Relaxed structures: YPbPS

Films of YPbPS with (110) faces were cut to different thicknesses. Each has the bulk's composition, and bare surfaces. Indices refer to the conventional cell of the ordered crystal (P4/mmm). The in-plane lattice was held at the bulk's, and all atoms relaxed.

The (110) surface of YPbPS (P4/mmm), 5.8 Å film, relaxed in PBE (GPAW):
8
Lattice="5.8065 0 0 0 5.8347 0 0 0 15.9032" pbc="T T F"
P 0 0 6.542
Pb 0 2.917 6.533
S 2.903 2.917 6.532
Y 2.903 0 6.71
Y 0 0 9.193
P 2.903 0 9.361
S 0 2.917 9.371
Pb 2.903 2.917 9.37

The (110) surface of YPbPS (P4/mmm), 8.7 Å film, relaxed in PBE (GPAW):
12
Lattice="5.8065 0 0 0 5.8347 0 0 0 18.8065" pbc="T T F"
Pb 0 2.917 6.44
S 2.903 2.917 6.399
P 0 0 6.609
Y 2.903 0 6.704
Y 0 0 9.403
P 2.903 0 9.403
S 0 2.917 9.403
Pb 2.903 2.917 9.403
Y 2.903 0 12.102
P 0 0 12.198
Pb 0 2.917 12.367
S 2.903 2.917 12.407

The (110) surface of YPbPS (P4/mmm), 11.6 Å film, relaxed in PBE (GPAW):
16
Lattice="5.8065 0 0 0 5.8347 0 0 0 21.7097" pbc="T T F"
Pb 0 2.917 6.43
S 2.903 2.917 6.434
P 0 0 6.607
Y 2.903 0 6.745
S 0 2.917 9.302
Pb 2.903 2.917 9.33
Y 0 0 9.381
P 2.903 0 9.443
P 0 0 12.266
Y 2.903 0 12.329
Pb 0 2.917 12.38
S 2.903 2.917 12.408
Y 0 0 14.964
P 2.903 0 15.102
S 0 2.917 15.276
Pb 2.903 2.917 15.279
